Relaxed surfaces of N11Au2Ta12 (R-3m)

Miller indices refer to the conventional cell with roughly a = 2.9 Å, c = 115.8 Å. A slab's termination, or an adsorbate's site, needn't be the most stable one. Unless it was free, the lattice is the bulk crystal's, which may come from another functional.

A (0001) slab with Au2 beyond the crystal's formula (Au4N11Ta12), relaxed in r2SCAN:
27
Lattice="2.941 0 0 -1.4705 2.547 0 0 0 55.9525" pbc="T T F"
Au 0 0 7.567
Au 0 1.698 9.929
Ta 1.47 0.849 12.162
N 0 1.698 13.61
Ta 1.47 0.849 15.044
N 0 1.698 16.483
Ta 1.47 0.849 17.927
N 0 1.698 19.365
Ta 1.47 0.849 20.808
N 0 1.698 22.246
Ta 1.47 0.849 23.691
N 0 1.698 25.127
Ta 1.47 0.849 26.566
N 0 1.698 27.976
Ta 0 0 29.386
N 0 1.698 30.825
Ta 0 0 32.262
N 0 1.698 33.707
Ta 0 0 35.144
N 0 1.698 36.588
Ta 0 0 38.025
N 0 1.698 39.47
Ta 0 0 40.908
N 0 1.698 42.343
Ta 0 0 43.79
Au 0 1.698 46.024
Au 1.47 0.849 48.385
